Relaxed crystal structures

K2Cu(C2H3O2N3)2·4H2O (P21/c), relaxed in r2SCAN:
{"group": "P2_1/c", "cell": {"a": 3.845, "b": 13.19, "c": 14.06, "beta": 102.62}, "sites": [["K", "4e", 0.3041, 0.0934, 0.3593], ["Cu", "2a", 0, 0, 0], ["C", "4e", 0.0971, 0.7243, 0.497], ["C", "4e", 0.2413, 0.6304, 0.3538], ["O", "4e", 0.0739, 0.6857, 0.0267], ["O", "4e", 0.1864, 0.056, 0.6221], ["O", "4e", 0.3341, 0.6484, 0.2743], ["O", "4e", 0.405, 0.1794, 0.7841], ["N", "4e", 0.0213, 0.6419, 0.5422], ["N", "4e", 0.1657, 0.5404, 0.3841], ["N", "4e", 0.2161, 0.7147, 0.4114], ["H", "4e", 0.0877, 0.1023, 0.5681], ["H", "4e", 0.1026, 0.1628, 0.9039], ["H", "4e", 0.2017, 0.0129, 0.8351], ["H", "4e", 0.2642, 0.0993, 0.6793], ["H", "4e", 0.2768, 0.719, 0.8833], ["H", "4e", 0.41, 0.6555, 0.6616], ["H", "4e", 0.4892, 0.7398, 0.7407]]}

CuV5O12 (C2), relaxed in r2SCAN:
{"group": "C2", "cell": {"a": 9.842, "b": 8.804, "c": 5.8, "beta": 109.49}, "sites": [["Cu", "2a", 0, 0.9974, 0], ["V", "2b", 0, 0.8258, 0.5], ["V", "4c", 0.1977, 0.4966, 0.4835], ["V", "4c", 0.2072, 0.3148, 0.9988], ["O", "4c", 0.1107, 0.8317, 0.8696], ["O", "4c", 0.121, 0.9878, 0.4316], ["O", "4c", 0.1301, 0.4134, 0.1941], ["O", "4c", 0.1345, 0.6758, 0.4665], ["O", "4c", 0.1462, 0.3899, 0.6948], ["O", "4c", 0.1563, 0.1369, 0.9902]]}

CuV5O12 (C2/m), relaxed in r2SCAN:
{"group": "C2/m", "cell": {"a": 8.893, "b": 6.309, "c": 7.341, "beta": 117.47}, "sites": [["Cu", "2a", 0, 0, 0], ["V", "4i", 0.3148, 0, 0.3611], ["V", "2c", 0, 0, 0.5], ["V", "4i", 0.3268, 0, 0.8602], ["O", "4i", 0.1056, 0, 0.7866], ["O", "4i", 0.4397, 0, 0.1213], ["O", "4i", 0.7721, 0, 0.4702], ["O", "4h", 0, 0.311, 0.5], ["O", "8j", 0.3184, 0.2963, 0.8175]]}

Ba2CuGe2O7 (P-421m), relaxed in HSE06:
{"group": "P-42_1m", "cell": {"a": 8.5, "c": 5.455}, "sites": [["Ba", "4e", 0.1666, 0.6666, 0.4902], ["Cu", "2a", 0, 0, 0], ["Ge", "4e", 0.3615, 0.8615, 0.0255], ["O", "2c", 0, 0.5, 0.8483], ["O", "4e", 0.3659, 0.8659, 0.7099], ["O", "8f", 0.0822, 0.1856, 0.8338]]}

Pb5Cu2(CO3)(SO4)3(OH)6 (Pmn21), relaxed in r2SCAN:
{"group": "Pmn2_1", "cell": {"a": 20.068, "b": 7.2, "c": 6.602}, "sites": [["Pb", "2a", 0, 0.0974, 0], ["Pb", "4b", 0.1009, 0.4116, 0.4584], ["Pb", "4b", 0.162, 0.8841, 0.4224], ["Cu", "4b", 0.2493, 0.4903, 0.1967], ["H", "4b", 0.1328, 0.622, 0.1152], ["H", "4b", 0.1368, 0.6584, 0.7766], ["H", "4b", 0.2522, 0.2489, 0.4617], ["C", "2a", 0, 0.8306, 0.4095], ["S", "2a", 0, 0.553, 0.9577], ["S", "4b", 0.1643, 0.1179, 0.9519], ["O", "2a", 0, -0.0002, 0.3474], ["O", "2a", 0, 0.4266, 0.1411], ["O", "2a", 0, 0.4269, 0.7786], ["O", "4b", 0.055, 0.7445, 0.443], ["O", "4b", 0.06, 0.6718, 0.9598], ["O", "4b", 0.1166, 0.176, 0.1145], ["O", "4b", 0.1261, 0.0933, 0.7623], ["O", "4b", 0.1613, 0.6, 0.2325], ["O", "4b", 0.1638, 0.6276, 0.659], ["O", "4b", 0.1964, 0.9427, 1.016], ["O", "4b", 0.2163, 0.2623, 0.9272], ["O", "4b", 0.2279, 0.3657, 0.4521]]}
